Relaxed structures: amorphous Ge30As29Te29Se12

A learned potential made each cell by melting and quenching, and DFT then relaxed it at 0 K.

A cell of the glass, with its volume free (As28Ge29Se12Te28), relaxed in r2SCAN+rVV10:
97
Lattice="14.2071 0 0 0 14.2071 0 0 0 14.2071" pbc="T T T"
Te 10.807 12.633 0.672
As 3.706 9.64 0.836
Ge 3.848 12.057 0.918
Se 1.072 0.687 1.09
As 14.014 3.653 1.143
Ge 3.633 3.95 1.109
Ge 1.158 9.409 1.051
As 12.741 5.771 1.187
Ge 8.387 5.943 1.282
Te 5.094 6.094 1.362
Te 8.608 2.596 1.474
Se 6.011 12.939 1.472
As 4.834 0.728 2.121
Te 9.493 10.394 2.143
Ge 2.124 13.147 2.367
Se 0.424 11.469 2.46
As 1.365 7.076 2.586
Ge 0.959 4.608 3.102
Ge 3.699 7.171 3.338
As 4.165 9.549 3.282
Te 6.585 2.142 3.366
Se 3.007 3.422 3.359
Te 8.634 7.788 3.406
Se 12.644 9.063 3.416
Ge 11.85 5.363 3.478
Ge 11.713 12.497 3.769
Te 9.126 13.649 3.757
Te 12.876 0.798 4.042
Te 9.624 3.9 4.01
Ge 11.065 7.503 4.365
Ge 1.919 10.262 4.385
As 0.415 8.161 4.573
Ge 10.465 1.416 4.792
Ge 2.596 13.642 4.793
Te 13.598 4.438 5.164
Te 5.092 12.765 5.193
As 3.758 6.11 5.588
Te 6.182 5.111 5.702
Te 2.237 1.698 5.986
Te 8.264 10.055 6.166
Se 1.046 12.458 6.189
Te 11.688 11.812 6.449
As 4.936 8.085 6.494
Ge 9.152 12.895 6.626
Ge 12.882 0.069 6.842
As 11.481 7.295 6.761
As 10.204 5.183 6.982
Te 2.831 9.567 7.101
Te 10.337 1.32 7.379
Ge 4.535 11.545 7.401
Ge 1.353 0.074 7.947
As 10.022 9.023 7.914
Se 3.908 3.633 8.248
Ge 6.715 10.665 8.234
Ge 5.853 5.119 8.342
Ge 5.935 0.655 8.355
Te 13.859 3.018 8.643
As 8.475 7.271 8.633
As 4.899 7.376 8.849
Ge 11.647 4.547 8.902
Te 3.794 13.308 9.179
As 7.7 3.685 9.255
Se 1.556 6.547 9.272
Te 14.162 10.783 9.254
Te 7.666 12.871 9.294
As 12.912 13.026 9.694
As 6.775 8.721 9.777
Ge 2.656 4.535 10.023
Te 12.084 6.798 10.155
As 10.483 3.158 10.561
Te 6.358 1.989 10.721
As 9.582 7.012 10.825
As 10.95 11.987 10.775
As 0.682 3.384 11.057
Ge 2.625 7.473 11.23
Te 3.557 9.908 11.162
As 1.725 1.148 11.253
As 8.736 4.687 11.307
As 10.148 0.008 11.448
Ge 0.982 10.332 11.604
Te 4.274 5.533 11.847
Ge 13.915 13.968 11.752
Ge 12.257 3.33 12.343
Te 7.95 11.132 12.436
Te 0.552 7.937 12.762
As 12.017 0.842 12.907
Ge 12.032 11.3 12.901
Se 3.484 12.94 12.932
As 0.205 12.006 13.224
Se 11.493 8.984 13.257
As 8.769 13.461 13.398
Ge 2.693 0.931 13.53
Se 7.701 7.641 13.798
Se 1.66 4.447 13.965
Te 10.671 4.99 13.975
Ge 9.213 9.432 13.953
As 4.796 2.064 14.205

A cell of the glass, with its volume free (As30Ge31Se12Te30), relaxed in r2SCAN+rVV10:
103
Lattice="14.5134 0 0 0 14.5134 0 0 0 14.5134" pbc="T T T"
Ge 1.556 12.158 0.029
Te 3.847 13.489 0.146
As 7.634 8.062 0.386
Ge 11.672 9.251 0.543
Ge 5.581 11.546 0.613
Ge 8.241 14.473 0.746
As 2.72 8.767 0.838
As 6.96 3.234 1.097
As 4.623 4.091 1.133
Ge 12.794 6.992 1.258
Te 12.744 4.014 1.405
As 8.951 6.148 1.374
Se 9.827 10.578 1.392
As 9.976 1.502 1.61
Te 12.063 14.476 1.576
Se 1.542 0.927 1.801
As 4.345 10.105 2.146
Te 14.423 11.578 2.137
Ge 5.936 8.244 2.151
Te 7.175 12.716 2.362
Ge 4.119 1.141 2.646
Ge 1.195 9.357 2.726
Te 4.903 5.972 3.078
As 0.938 2.811 3.246
Te 14.49 7.156 3.289
As 7.683 5.206 3.373
Se 10.458 7.934 3.914
Ge 9.47 1.549 4.031
Se 6.904 9.068 4.178
Te 3.44 13.533 4.211
Te 10.264 4.038 4.439
Te 3.249 3.085 4.494
Te 6.935 1.177 4.593
As 0.024 0.998 4.712
Ge 8.334 7.222 4.671
Te 2.317 9.88 5.143
Te 12.799 10.731 5.063
Te 10.802 14.399 5.54
Ge 4.211 7.731 5.807
Ge 10.732 9.343 5.85
As 2.217 0.615 5.859
Te 6.422 3.551 6.106
Ge 14.347 8.741 6.181
As 13.757 2.735 6.303
Te 8.755 11.058 6.387
Ge 8.927 4.347 6.691
Se 12.263 6.214 6.711
Te 0.789 13.071 7.019
As 8.482 6.755 7.107
Ge 11.81 1.521 7.295
Te 2.733 6.005 7.297
Te 5.084 12.943 7.349
As 10.753 7.736 7.75
Ge 2.844 11.423 7.84
Se 5.14 8.989 7.924
As 0.902 2.577 8.092
As 5.572 5.216 8.41
Ge 13.995 5.98 8.529
Te 13.509 10.013 8.48
Te 10.129 3.089 8.622
Ge 2.467 8.328 8.729
As 8.104 10.107 8.741
Ge 0.403 0.283 8.969
As 4.247 1.483 8.975
As 6.718 1.703 9.009
Ge 6.444 11.935 9.315
Te 12.373 14.446 9.327
As 13.747 3.653 9.539
Ge 5.48 7.33 9.68
Te 10.249 11.215 9.77
As 7.717 4.91 9.871
As 4.271 3.814 10.01
Ge 0.111 8.201 9.978
Se 2.307 11.696 10.304
Te 7.677 14.112 10.329
Se 12.559 6.847 10.522
Ge 1.885 13.94 10.85
As 7.551 7.116 11.024
As 6.444 3.156 11.064
Te 3.431 7.673 11.151
As 3.859 0.837 11.354
Te 0.939 4.262 11.43
As 5.141 11.363 11.397
Ge 10.441 10.151 12.107
As 5.611 13.703 12.106
Ge 13.365 5.524 12.441
Ge 0.135 9.251 12.402
Te 11.548 2.211 12.49
Se 0.504 13.844 12.96
Te 10.486 7.726 13.087
As 6.676 10.407 13.237
Te 12.683 11.031 13.215
Ge 6.724 6.401 13.273
As 2.315 10.153 13.359
Se 9.338 13.543 13.37
Te 4.271 5.502 13.487
Ge 11.326 4.603 13.687
Ge 8.971 11.242 13.737
Ge 1.13 1.728 13.907
Se 0.01 7.217 13.864
As 8.252 4.598 14.056
Se 6.57 1.33 14.189
Ge 13.159 1.792 14.487

A cell of the glass, with its volume free (As28Ge29Se12Te28), relaxed in r2SCAN+rVV10:
97
Lattice="14.2103 0 0 0 14.2103 0 0 0 14.2103" pbc="T T T"
Te 6.007 2.226 0.053
As 11.5 4.643 0.063
Se 7.478 11.318 0.274
Se 0.461 6.184 0.358
As 10.209 14.143 0.467
As 9.171 3.883 0.591
Te 4.062 9.728 0.751
Ge 12.567 13.628 0.876
As 14.066 1.342 0.963
As 5.22 13.341 1.329
Se 10.555 10.133 1.382
Ge 9.282 12.129 1.647
As 0.307 9.347 2.131
As 5.847 11.112 2.081
Ge 1.021 11.697 2.145
As 10.075 1.494 2.375
Te 12.033 6.926 2.396
As 8.102 5.185 2.465
As 7.103 0.246 2.576
Te 12.492 2.616 2.597
As 3.512 0.166 2.836
As 2.57 5.416 2.849
Se 4.356 3.824 2.934
Ge 12.389 10.365 2.874
As 13.193 12.73 3.086
Te 5.76 8.089 3.608
Ge 9.94 6.25 3.729
As 8.284 12.691 3.846
As 7.707 3.199 3.911
Te 2.963 12.034 3.967
As 10.492 13.903 4.04
As 5.398 0.805 4.319
Ge 14.139 7.228 4.3
Ge 3.585 6.967 4.457
Te 0.87 4.702 4.76
Ge 5.703 4.246 4.909
Te 8.975 8.371 4.887
Ge 11.274 9.548 5.059
Se 11.012 4.825 5.314
Te 2.481 9.052 5.589
Te 1.008 0.867 5.832
Ge 9.306 3.284 5.809
As 5.582 6.516 5.78
As 5.231 13.387 6.123
Te 10.684 1.085 6.225
Se 10.481 11.49 6.205
Te 14.014 11.577 6.487
Te 12.624 7.754 6.64
Ge 2.401 12.864 6.673
As 7.509 14.126 6.699
Te 4.595 3.039 6.937
Te 5.405 10.629 7.238
Ge 0.536 9.182 7.358
Se 13.398 3.861 7.831
Ge 6.813 1.975 7.895
Se 8.449 3.729 7.984
Ge 0.071 1.628 8.106
Ge 9.208 10.681 8.17
Se 2.472 6.138 8.285
As 8.375 13.103 8.798
Ge 13.375 12.297 8.983
Te 7.057 6.939 9.143
Ge 0.935 4.612 9.292
Ge 5.273 8.84 9.254
Ge 6.193 12.142 9.278
As 12.646 0.384 9.494
Te 1.988 2.221 9.835
As 1.049 9.315 9.806
Te 11.449 10.736 9.93
Te 1.647 11.911 9.901
Se 4.558 13.889 9.862
Ge 3.078 7.805 10.006
Ge 6.054 1.6 10.225
Te 10.644 6.236 10.151
Ge 12.754 8.111 10.313
Ge 8.806 8.394 10.49
Te 4.92 3.954 10.581
Se 14.101 5.538 11.194
Te 6.217 10.366 11.218
As 0.208 0.437 11.422
Te 7.659 1.218 12.259
Te 11.357 2.745 12.393
Ge 2.864 7.572 12.54
As 8.317 4.885 12.673
As 1.807 5.336 12.757
Ge 10.882 6.61 12.761
Se 12.272 8.609 12.761
Ge 4.826 13.165 12.815
As 13.868 2.4 12.9
Ge 5.898 4.449 12.922
As 3.248 11.103 12.886
Te 13.434 12.373 12.926
Te 8.376 7.438 13.266
Te 2.686 0.613 13.476
Ge 0.485 8.554 13.804
Te 4.824 6.491 14.018
Ge 1.658 12.498 14.073

A cell of the glass, with its volume free (As30Ge31Se12Te30), relaxed in r2SCAN+rVV10:
103
Lattice="14.5255 0 0 0 14.5255 0 0 0 14.5255" pbc="T T T"
Te 12.483 5.169 0.031
Te 10.951 8.44 0.336
Se 0.3 8.967 0.703
As 2.845 2.69 0.912
Ge 5.083 3.662 0.891
As 6.729 1.818 0.96
As 8.614 3.457 0.991
Se 2.182 6.017 1.016
As 5.275 8.53 1.171
Te 9.008 13.205 1.162
As 1.256 13.742 1.25
As 6.946 6.729 1.578
As 3.375 0.394 1.778
Ge 11.168 0.163 2.138
As 12.562 12.047 2.12
Te 14.109 2.863 2.408
Te 8.103 9.961 2.376
Ge 14.469 10.518 2.502
Te 2.206 11.783 2.712
As 5.73 5.013 2.835
Ge 10.766 10.318 2.781
Te 10.137 2.631 2.907
Ge 3.55 6.143 2.995
Te 5.886 12.93 3.025
Ge 6.563 0.903 3.248
Ge 2.037 3.006 3.209
As 3.903 8.573 3.196
As 7.914 7.666 3.62
As 2.192 0.671 4.023
Te 11.994 5.984 4.067
Ge 11.722 8.575 4.346
Se 2.234 4.971 4.605
Se 10.688 14.257 4.633
As 5.14 2.394 4.67
Ge 5.859 8.54 4.731
Ge 9.935 11.909 4.725
Ge 8.462 1.109 4.836
Te 14.157 9.432 4.825
Ge 7.46 12.261 5.032
As 4.179 0.269 5.453
Te 14.009 1.946 5.897
Te 7.288 3.238 5.976
As 6.452 10.386 6.287
Se 7.461 14.117 6.55
Ge 12.361 5.437 6.606
Ge 10.824 8.903 6.62
Te 3.95 11.114 6.573
Te 5.041 6.976 6.782
Se 8.792 7.548 7.019
Te 10.432 11.343 7.266
Te 0.338 12.409 7.338
Te 10.302 3.963 7.372
Te 14.496 4.162 7.486
As 2.413 7.224 7.46
As 3.143 0.681 7.674
Ge 13.823 0.189 7.852
Te 12.713 7.642 8.035
Te 11.281 0.181 8.509
Se 4.254 2.675 8.498
As 4.918 13.699 8.628
Ge 9.455 6 8.812
Ge 6.848 8.018 8.772
As 1.734 9.264 8.803
As 3.996 10.233 9.09
Se 7.198 5.656 9.461
Te 2.789 5.676 9.569
Ge 5.462 1.202 9.934
Te 8.011 1.822 10.043
Ge 0.709 12.588 10.035
Te 0.586 0.911 10.101
As 3.34 12.473 10.06
As 13.211 5.742 10.445
Se 8.318 12.199 10.407
Te 11.5 2.906 10.573
As 11.822 13.361 10.691
Ge 10.934 6.772 10.757
Ge 1.824 7.767 10.796
As 11.025 9.283 10.831
Ge 6.53 10.775 11.387
As 13.382 9.52 11.535
Ge 12.842 0.919 11.584
As 9.601 13.664 11.809
As 14.279 7.23 12.023
Te 1.044 3.828 12.226
Te 4.358 1.131 12.378
As 7.66 2.807 12.422
Se 9.425 5.864 12.4
Se 7.635 8.843 12.522
Te 3.466 8.884 12.476
Ge 3.842 13.018 12.471
Ge 10.918 4.085 12.859
Ge 9.749 9.756 12.935
Ge 6.946 0.484 13.247
Te 5.455 5.09 13.228
Te 1.408 12.762 13.291
Ge 10.227 12.13 13.642
As 9.68 2.163 13.697
Te 5.737 11.894 13.744
Se 13.184 1.038 13.914
Ge 13.018 9.736 13.931
Ge 3.939 7.01 14.238
As 12.653 12.127 14.229
Ge 14.187 3.234 14.267

A cell of the glass, with its volume free (As28Ge29Se12Te28), relaxed in r2SCAN+rVV10:
97
Lattice="14.2802 0 0 0 14.2802 0 0 0 14.2802" pbc="T T T"
Te 9.352 1.514 0.058
As 0.157 8.284 0.061
Te 7.749 8.049 0.176
Te 3.104 13.935 0.258
As 5.68 14.169 0.386
As 14.254 10.679 0.583
As 10.237 11.398 0.589
Ge 11.904 2.093 0.702
Te 3.992 7.239 0.681
As 13.028 14.126 0.725
Ge 2.895 2.477 0.801
Se 0.739 4.043 0.755
Se 11.383 7.13 1.075
Te 6.402 11.703 1.097
Te 5.696 3.411 1.929
Ge 12.224 10.831 2.032
As 1.455 7.669 2.099
Ge 8.705 12.66 2.096
As 3.235 9.448 2.192
As 8.852 0.806 2.498
Ge 6.384 0.937 2.538
Ge 12.654 5.934 2.791
As 9.997 8.108 2.853
Ge 0.052 4.025 3.127
Se 8.617 4.778 3.114
Te 12.293 13.222 3.081
Te 2.348 1.618 3.349
Te 12.092 2.477 3.261
As 5.104 6.765 3.752
Te 3.672 12.113 3.807
As 6.99 9.869 3.859
Ge 10.486 5.98 4.028
As 11.646 9.56 4.038
Ge 4.12 3.37 4.052
Te 13.758 7.987 4.119
As 3.04 5.548 4.241
As 3.684 8.645 4.524
Te 8.754 11.681 4.513
Ge 1.127 12.787 4.582
Te 6.093 0.37 5.142
Ge 7.553 4.107 5.179
As 5.091 10.48 5.358
Te 8.195 8.266 5.61
Se 0.746 10.626 5.707
Ge 6.463 6.33 5.758
As 0.724 2.342 6.02
As 5.533 2.753 5.966
Ge 10.688 5.301 6.438
Se 13.072 5.094 6.509
Te 9.448 3.028 6.625
Te 1.853 0.025 6.801
Ge 2.902 5.611 6.767
Ge 2.842 3.153 7.201
As 12.45 12.922 7.428
Se 1.362 7.244 7.576
Se 4.911 6.663 7.655
Te 11.848 9.086 7.705
Ge 13.77 10.899 7.702
Te 8.982 13.659 7.765
Te 13.191 2.357 8.017
As 3.135 10.421 8.261
Te 7.769 9.921 8.635
Ge 14.165 14.242 8.585
Ge 13.677 6.227 8.709
Te 10.029 6.459 8.706
As 4.595 12.418 8.659
As 7.893 4.989 9.044
Ge 10.252 10.338 9.383
As 10.878 12.803 9.358
Se 2.437 2.856 9.547
Se 6.224 1.987 9.59
As 1.056 10.562 9.636
Ge 0.3 3.918 9.773
Ge 4.135 8.655 9.786
Ge 8.166 0.643 9.865
Ge 6.305 11.431 10.213
Ge 1.148 12.925 10.274
As 6.844 6.745 10.447
Te 3.575 13.782 10.622
Se 10.047 1.899 10.68
Te 2.215 7.249 10.943
Ge 8.657 3.8 11.079
Te 10.516 9.055 11.739
As 5.411 9.689 11.712
Te 7.688 13.107 11.689
Te 13.736 2.448 11.787
Te 5.303 5.084 11.797
As 6.542 2.811 11.909
Ge 8.607 7.141 12.189
Se 0.316 13.229 12.476
Se 9.803 5.128 12.67
Te 3.312 10.857 12.709
As 13.152 11.305 12.722
Ge 2.393 8.433 13.239
Ge 8.388 10.391 13.284
As 11.442 12.986 13.437
Ge 12.886 4.106 13.699

A cell of the glass, with its volume free (As30Ge31Se12Te30), relaxed in r2SCAN+rVV10:
103
Lattice="14.474 0 0 0 14.474 0 0 0 14.474" pbc="T T T"
Te 12.421 14.19 0.135
Te 6.857 1.157 0.48
As 0.325 1.989 0.574
As 8.923 12.087 0.612
Ge 11.313 11.108 0.995
As 2.631 2.651 1.092
Ge 3.481 8.157 1.087
Se 2.489 5.991 1.218
Se 10.752 8.691 1.489
Se 13.352 3.612 1.584
As 2.041 13.029 1.636
Se 0.228 8.649 1.918
Se 6.838 9.502 1.944
Te 8.514 4.752 2.258
As 3.168 0.625 2.438
Ge 7.944 2.116 2.649
Ge 7.757 11.558 2.701
As 0.759 6.428 2.799
Te 10.076 0.646 3.232
As 5.063 3.551 3.208
As 4.153 8.392 3.468
Se 5.844 12.726 3.607
As 6.43 5.61 3.653
Se 12.091 6.097 3.657
Ge 11.402 8.372 3.739
Te 13.588 12.063 3.788
As 1.322 3.488 3.941
Ge 13.683 9.423 3.972
Ge 10.643 4.114 4.15
As 3.024 10.523 4.053
As 9.774 11.445 4.078
As 1.429 0.991 4.183
As 2.432 6.942 4.546
As 6.546 2.132 4.626
As 3.511 3.971 5.105
As 9.448 9.182 5.093
Ge 1.383 9.063 5.185
Ge 9.094 13.649 5.16
Ge 7.219 4.327 5.628
Te 12.567 1.93 5.741
Ge 6.651 13.341 5.766
Ge 3.091 1.668 5.925
Ge 0.117 3.584 6.106
As 9.464 5.112 6.19
As 4.115 10.819 6.286
Ge 12.968 12.11 6.309
Te 6.269 9.092 6.472
Te 13.37 5.796 6.875
As 10.775 13.336 6.964
Te 4.738 0.041 7.214
As 12.927 9.803 7.158
Ge 10.468 9.657 7.29
Ge 7.254 11.473 7.322
Se 0.25 13.357 7.288
Te 3.869 6.375 7.631
Te 2.169 9.664 7.647
Te 5.709 4.297 7.795
Te 1.674 2.62 7.977
Ge 9.941 3.604 8.076
Te 8.414 1.45 8.222
As 12.113 2.408 8.261
As 9.538 11.669 8.334
As 10.744 0.426 8.921
Ge 4.877 8.568 8.873
Te 10.142 7.788 9.082
Te 5.787 11.881 9.395
Ge 0.137 12.412 9.457
Te 14.209 5.615 9.58
Te 13.158 10.276 9.707
As 9.658 4.977 10.211
Te 6.507 6.979 10.432
Se 2.272 12.548 10.47
Ge 8.355 8.897 10.817
Se 13.527 14.134 10.785
Ge 12.05 4.992 11.006
Ge 7.922 11.488 11.026
As 6.303 3.045 11.234
As 3.496 4.977 11.531
Te 6.033 0.493 11.567
As 2.175 1.802 11.583
Te 2.847 9.015 11.63
Te 9.076 14.269 11.798
Ge 1.208 14.08 12.02
Te 12.365 2.61 12.185
Ge 4.513 7.121 12.2
Te 8.658 3.654 12.297
Ge 11.532 13.171 12.326
Te 1.052 5.53 12.572
Se 6.121 10.741 12.602
Te 11.148 10.604 12.713
Ge 0.44 3.002 12.835
As 4.924 3.815 13.209
Te 12.234 6.328 13.221
Te 9.044 8.087 13.294
As 3.738 1.662 13.499
Te 0.112 10.706 13.754
Ge 2.658 10.059 14.034
Ge 7.685 10.116 14.251
Ge 0.412 13.27 14.255
Se 5.445 7.356 14.374
Te 3.99 12.313 14.441
Ge 9.254 0.078 14.453
Ge 11.438 3.963 14.46
